Relaxed surfaces of NdN3H10S3O11 (P-1)

Miller indices refer to the conventional cell with roughly a = 8.0 Å, b = 9.3 Å, c = 9.4 Å, alpha = 117.5°, beta = 95.3°, gamma = 92.4°. A slab's termination, or an adsorbate's site, needn't be the most stable one. Unless it was free, the lattice is the bulk crystal's, which may come from another functional.

A (11-1) slab (40 H, 12 N, 4 Nd, 44 O and 12 S atoms), relaxed in r2SCAN+D4:
112
Lattice="9.371 0 0 3.9761 10.8654 0 0 0 29.3888" pbc="T T F"
H 4.802 3.217 7.804
N 5.181 3.184 8.743
H 5.71 2.318 8.916
O 6.114 7.443 9.326
H 3.389 6.954 9.353
O 6.915 0.985 9.519
O 3.294 4.6 9.532
N 3.687 7.914 9.493
H 6.569 4.491 9.668
O 3.106 2.216 9.91
S 4.002 3.392 9.875
H 6.826 6.004 9.864
H 12.346 8.491 9.945
H 9.706 1.864 10.072
S 5.123 7.975 10.237
O 6.958 5.126 10.294
O 5.302 9.41 10.525
S 6.528 0.153 10.643
O 10.935 9.645 10.629
O 5.073 0.278 10.907
O 0.582 1.478 10.918
O 4.775 3.465 11.119
H 11.009 4.526 11.239
H 9.109 1.152 11.321
Nd 2.733 0.286 11.36
O 5.078 7.192 11.5
N 7.359 0.831 11.933
H 7.048 1.787 12.093
N 10.728 4.391 12.21
O 7.544 9.193 12.386
H 1.626 3.457 12.514
Nd 5.867 5.116 12.522
H 8.801 4.122 12.59
O 11.143 6.801 12.605
H 7.191 0.291 12.78
O 7.901 3.817 12.822
O 7.598 6.839 12.939
O 3.427 1.718 13.14
O 1.197 0.077 13.208
O 3.559 5.264 13.162
S 2.115 5.514 13.166
H 3.261 8.142 13.203
H 4.644 10.135 13.424
H 9.847 7.848 13.52
S 7.655 8.2 13.457
O 5.421 2.972 13.75
H 7.951 3.355 13.698
H 1.06 0.754 13.895
N 3.873 8.6 13.88
S 4.54 1.861 14.094
H 4.704 8.043 14.061
N 9.156 8.311 14.12
O 5.27 0.637 14.338
H 9.406 9.289 14.268
O 10.927 5.242 14.489
O 6.732 8.471 14.549
O 0.892 2.324 14.84
O 6.068 5.553 14.9
H 7.589 1.506 15.121
O 11.725 10.158 15.051
N 7.839 2.484 15.268
H 2.92 2.752 15.328
S 12.456 8.934 15.294
N 3.752 2.195 15.509
H 6.564 10.041 15.493
O 11.574 7.823 15.639
H 9.044 7.441 15.691
S 9.341 2.595 15.932
H 7.149 2.947 15.868
H 2.98 0.66 15.965
H 4.364 2.653 16.186
S 5.509 5.281 16.223
O 4.065 5.531 16.227
O 4.197 9.077 16.249
O 6.428 10.718 16.18
O 9.397 3.956 16.45
O 9.095 6.978 16.567
H 9.804 10.504 16.609
O 5.853 3.994 16.784
H 8.195 6.673 16.799
Nd 11.128 5.679 16.867
H 5.998 7.338 16.874
O 9.451 1.602 17.003
N 6.268 6.404 17.179
H 9.948 9.008 17.295
N 9.637 9.964 17.456
O 2.547 3.603 17.888
Nd 4.891 10.509 18.028
H 5.987 6.269 18.15
H 7.886 9.643 18.068
O 2.85 7.331 18.27
O 7.042 9.317 18.471
O 11.922 10.517 18.481
S 10.467 10.642 18.746
O 6.06 1.151 18.759
O 2.322 1.385 18.864
O 10.037 5.669 19.095
S 2.502 2.82 19.152
H 7.289 8.931 19.317
H 4.65 2.304 19.443
H 10.17 4.791 19.525
S 3.622 7.403 19.514
O 4.519 8.579 19.479
H 10.427 6.305 19.721
N 3.937 2.881 19.896
O 4.33 6.195 19.857
O 10.08 9.81 19.87
H 4.236 3.841 20.036
O 1.51 3.352 20.062
H 11.286 8.477 20.473
N 11.815 7.611 20.646
H 2.823 7.578 21.585
